Relaxed structures: TiN(001) on AlPO4(10−12) (berlinite structure)

The metal film is strained to fit the substrate, and the learned potential PET-MAD placed it. DFT then relaxed the substrate's upper half and the film's two nearest planes, with the rest of the film rigid.

The substrate's slab alone (18 Al, 72 O and 18 P atoms), relaxed in r2SCAN+rVV10:
108
Lattice="3.2694 -9.221 0 14.6382 0 0 0 0 28.3862" pbc="T T F"
O 16.19 -9.118 5.5
O 14.555 -4.508 5.5
O 7.607 -4.986 5.698
O 5.972 -0.375 5.698
O 11.266 -8.113 6.207
O 9.631 -3.502 6.207
O 4.038 -7.967 6.301
O 2.404 -3.357 6.301
O 14.127 -7.667 6.367
O 12.492 -3.057 6.367
P 15.042 -8.887 6.524
O 6.528 -7.723 6.532
P 13.408 -4.277 6.524
O 4.894 -3.112 6.532
Al 7.754 -8.949 6.578
O 12.474 -5.483 6.6
Al 6.12 -4.339 6.578
O 10.839 -0.872 6.6
O 5.075 -5.73 6.672
O 3.44 -1.119 6.672
Al 17.453 -9.068 6.848
P 10.171 -9.005 6.794
Al 15.818 -4.457 6.848
P 8.536 -4.394 6.794
P 5.172 -7.215 7.008
Al 12.533 -7.181 6.965
P 3.538 -2.605 7.008
Al 10.898 -2.571 6.965
O 9.066 -8.22 7.563
O 7.432 -3.61 7.563
O 9.191 -5.428 7.722
O 7.557 -0.817 7.722
O 15.962 -8.674 7.758
O 14.327 -4.064 7.758
O 16.611 -5.625 7.93
O 14.977 -1.015 7.93
O 4.978 -7.388 8.524
O 3.343 -2.778 8.524
O 12.116 -7.27 8.684
O 10.481 -2.659 8.684
Al 9.054 -5.771 9.461
P 16.375 -5.768 9.464
Al 7.42 -1.161 9.461
P 14.74 -1.158 9.464
O 12.875 -5.079 9.555
O 5.719 -4.921 9.564
O 11.241 -0.469 9.555
O 4.084 -0.31 9.564
O 8.105 -7.186 9.836
O 15.496 -6.988 9.752
O 6.471 -2.576 9.836
O 13.861 -2.377 9.752
O 17.279 -9.124 9.94
Al 4.72 -6.314 9.888
P 12.04 -6.318 9.888
O 15.644 -4.514 9.94
Al 3.085 -1.703 9.888
P 10.406 -1.707 9.888
O 9.731 -9.091 10.109
O 8.091 -4.487 10.138
O 10.612 -5.868 10.174
O 1.447 -1.28 10.166
O 8.976 -1.265 10.184
Al 15.636 -8.652 10.326
P 8.307 -8.609 10.337
O 3.052 -5.825 10.346
Al 14 -4.002 10.318
P 6.671 -3.99 10.35
O 12.63 -7.003 11.122
O 10.99 -2.43 11.109
O 5.225 -7.282 11.266
O 3.742 -2.434 11.316
O 7.935 -8.606 11.819
O 6.253 -4.014 11.82
O 15.047 -8.713 11.954
O 13.782 -3.868 12.07
O 14.036 -1.354 12.196
O 10.592 -8.037 12.295
O 8.884 -3.312 12.328
Al 2.673 -5.581 12.452
O 15.927 -6.5 12.574
Al 12.337 -7.762 12.723
Al 10.623 -3.027 12.744
P 5.014 -7.325 12.799
O 2.458 -3.928 12.784
P 3.32 -2.658 12.774
O 8.523 -5.803 13.013
P 13.6 -2.624 12.977
O 4.182 -6.069 13.121
O 6.76 -1.255 13.058
O 4.205 -8.541 13.215
P 15.24 -7.782 13.202
Al 8.035 -7.487 13.184
Al 6.285 -2.935 13.229
O 2.45 -1.505 13.259
Al 0.751 -1.04 13.329
P 10.333 -9.031 13.476
O 13.793 -7.312 13.535
P 8.681 -4.35 13.48
O 12.155 -2.617 13.466
O 6.327 -7.292 13.561
O 4.566 -2.824 13.638
O 11.739 -8.937 14.097
O 10.077 -4.166 14.121
O 14.613 -2.491 14.142
O 9.124 -8.434 14.238
O 7.426 -3.873 14.246
O 16.008 -8.384 14.295

The substrate's slab alone (18 Al, 72 O and 18 P atoms), relaxed in r2SCAN+rVV10:
108
Lattice="3.2694 -9.221 0 14.6382 0 0 0 0 28.3862" pbc="T T F"
O 16.19 -9.118 5.5
O 14.555 -4.508 5.5
O 7.607 -4.986 5.698
O 5.972 -0.375 5.698
O 11.266 -8.113 6.207
O 9.631 -3.502 6.207
O 4.038 -7.967 6.301
O 2.404 -3.357 6.301
O 14.127 -7.667 6.367
O 12.492 -3.057 6.367
P 15.042 -8.887 6.524
O 6.528 -7.723 6.532
P 13.408 -4.277 6.524
O 4.894 -3.112 6.532
Al 7.754 -8.949 6.578
O 12.474 -5.483 6.6
Al 6.12 -4.339 6.578
O 10.839 -0.872 6.6
O 5.075 -5.73 6.672
O 3.44 -1.119 6.672
Al 17.453 -9.068 6.848
P 10.171 -9.005 6.794
Al 15.818 -4.457 6.848
P 8.536 -4.394 6.794
P 5.172 -7.215 7.008
Al 12.533 -7.181 6.965
P 3.538 -2.605 7.008
Al 10.898 -2.571 6.965
O 9.066 -8.22 7.563
O 7.432 -3.61 7.563
O 9.191 -5.428 7.722
O 7.557 -0.817 7.722
O 15.962 -8.674 7.758
O 14.327 -4.064 7.758
O 16.611 -5.625 7.93
O 14.977 -1.015 7.93
O 4.978 -7.388 8.524
O 3.343 -2.778 8.524
O 12.116 -7.27 8.684
O 10.481 -2.659 8.684
Al 9.054 -5.771 9.461
P 16.375 -5.768 9.464
Al 7.42 -1.161 9.461
P 14.74 -1.158 9.464
O 12.875 -5.079 9.555
O 5.719 -4.921 9.564
O 11.241 -0.469 9.555
O 4.084 -0.31 9.564
O 8.105 -7.186 9.836
O 15.496 -6.988 9.752
O 6.471 -2.576 9.836
O 13.861 -2.377 9.752
O 17.279 -9.124 9.94
Al 4.72 -6.314 9.888
P 12.04 -6.318 9.888
O 15.644 -4.514 9.94
Al 3.085 -1.703 9.888
P 10.406 -1.707 9.888
O 9.73 -9.094 10.132
O 8.095 -4.484 10.132
O 3.081 -5.868 10.174
O 10.612 -5.875 10.187
O 1.446 -1.258 10.174
O 8.977 -1.264 10.187
P 8.303 -8.606 10.342
Al 15.658 -8.622 10.309
P 6.668 -3.996 10.342
Al 14.023 -4.011 10.309
O 12.627 -7.02 11.122
O 10.992 -2.41 11.122
O 5.204 -7.227 11.324
O 3.569 -2.616 11.324
O 7.911 -8.612 11.821
O 6.276 -4.001 11.821
O 15.292 -8.447 12.052
O 13.657 -3.837 12.052
O 15.609 -5.935 12.188
O 13.975 -1.325 12.188
O 10.526 -7.952 12.32
O 8.892 -3.341 12.32
Al 12.256 -7.667 12.735
Al 10.621 -3.057 12.735
P 4.945 -7.317 12.838
P 3.31 -2.707 12.838
P 15.179 -7.208 12.962
O 8.47 -5.823 13.039
P 13.544 -2.598 12.962
O 6.836 -1.212 13.039
O 4.145 -8.565 13.208
Al 7.962 -7.505 13.199
O 4.099 -6.102 13.238
Al 2.408 -5.681 13.242
O 2.51 -3.955 13.208
Al 6.327 -2.895 13.199
O 2.464 -1.491 13.238
Al 0.773 -1.07 13.242
P 10.308 -8.981 13.479
O 13.746 -7.162 13.503
P 8.673 -4.37 13.479
O 12.111 -2.552 13.503
O 6.265 -7.323 13.608
O 4.631 -2.713 13.608
O 11.721 -8.824 14.099
O 16.233 -7.103 14.096
O 10.086 -4.214 14.099
O 14.598 -2.492 14.096
O 9.079 -8.45 14.248
O 7.444 -3.839 14.248

The strained film alone (60 N and 60 Ti atoms), relaxed in r2SCAN+rVV10:
120
Lattice="3.2694 -9.221 0 14.6382 0 0 0 0 28.3862" pbc="T T F"
N 3.993 -8.667 16.108
N 14.51 -8.052 16.108
N 10.389 -7.438 16.108
N 6.267 -6.823 16.108
N 16.784 -6.208 16.108
N 12.662 -5.593 16.108
N 8.541 -4.979 16.108
N 4.419 -4.364 16.108
N 14.936 -3.749 16.108
N 10.815 -3.134 16.108
N 6.693 -2.52 16.108
N 2.572 -1.905 16.108
N 13.088 -1.29 16.108
N 8.967 -0.675 16.108
N 4.845 -0.061 16.108
Ti 6.054 -8.974 16.259
Ti 16.571 -8.36 16.259
Ti 12.449 -7.745 16.259
Ti 8.328 -7.13 16.259
Ti 4.206 -6.515 16.259
Ti 14.723 -5.901 16.259
Ti 10.601 -5.286 16.259
Ti 6.48 -4.671 16.259
Ti 2.358 -4.056 16.259
Ti 12.875 -3.442 16.259
Ti 8.754 -2.827 16.259
Ti 4.632 -2.212 16.259
Ti 15.149 -1.598 16.259
Ti 11.028 -0.983 16.259
Ti 6.906 -0.368 16.259
N 6.054 -8.974 18.247
N 16.571 -8.36 18.247
N 12.449 -7.745 18.247
N 8.328 -7.13 18.247
N 4.206 -6.515 18.247
N 14.723 -5.901 18.247
N 10.601 -5.286 18.247
N 6.48 -4.671 18.247
N 2.358 -4.056 18.247
N 12.875 -3.442 18.247
N 8.754 -2.827 18.247
N 4.632 -2.212 18.247
N 15.149 -1.597 18.247
N 11.028 -0.983 18.247
N 6.906 -0.368 18.247
Ti 3.993 -8.667 18.263
Ti 14.51 -8.052 18.263
Ti 10.389 -7.437 18.263
Ti 6.267 -6.822 18.263
Ti 16.784 -6.208 18.263
Ti 12.662 -5.593 18.263
Ti 8.541 -4.978 18.263
Ti 4.419 -4.364 18.263
Ti 14.936 -3.749 18.263
Ti 10.815 -3.134 18.263
Ti 6.693 -2.519 18.263
Ti 2.572 -1.905 18.263
Ti 13.088 -1.29 18.263
Ti 8.967 -0.675 18.263
Ti 4.845 -0.06 18.263
Ti 6.054 -8.975 20.372
N 3.993 -8.668 20.372
Ti 16.57 -8.36 20.372
N 14.51 -8.053 20.372
Ti 12.449 -7.745 20.372
N 10.388 -7.438 20.372
Ti 8.327 -7.131 20.372
N 6.267 -6.823 20.372
Ti 4.206 -6.516 20.372
N 16.783 -6.209 20.372
Ti 14.723 -5.901 20.372
N 12.662 -5.594 20.372
Ti 10.601 -5.286 20.372
N 8.54 -4.979 20.372
Ti 6.48 -4.672 20.372
N 4.419 -4.364 20.372
Ti 2.358 -4.057 20.372
N 14.936 -3.75 20.372
Ti 12.875 -3.442 20.372
N 10.814 -3.135 20.372
Ti 8.753 -2.828 20.372
N 6.693 -2.52 20.372
Ti 4.632 -2.213 20.372
N 2.571 -1.905 20.372
Ti 15.149 -1.598 20.372
N 13.088 -1.291 20.372
Ti 11.027 -0.983 20.372
N 8.966 -0.676 20.372
Ti 6.906 -0.369 20.372
N 4.845 -0.061 20.372
N 6.054 -8.975 22.485
Ti 3.993 -8.668 22.485
N 16.57 -8.36 22.485
Ti 14.51 -8.053 22.485
N 12.449 -7.745 22.485
Ti 10.388 -7.438 22.485
N 8.327 -7.131 22.485
Ti 6.267 -6.823 22.485
N 4.206 -6.516 22.485
Ti 16.783 -6.208 22.485
N 14.723 -5.901 22.485
Ti 12.662 -5.594 22.485
N 10.601 -5.286 22.485
Ti 8.54 -4.979 22.485
N 6.48 -4.672 22.485
Ti 4.419 -4.364 22.485
N 2.358 -4.057 22.485
Ti 14.936 -3.75 22.485
N 12.875 -3.442 22.485
Ti 10.814 -3.135 22.485
N 8.753 -2.828 22.485
Ti 6.693 -2.52 22.485
N 4.632 -2.213 22.485
Ti 2.571 -1.905 22.485
N 15.149 -1.598 22.485
Ti 13.088 -1.291 22.485
N 11.027 -0.983 22.485
Ti 8.966 -0.676 22.485
N 6.906 -0.369 22.485
Ti 4.845 -0.061 22.485
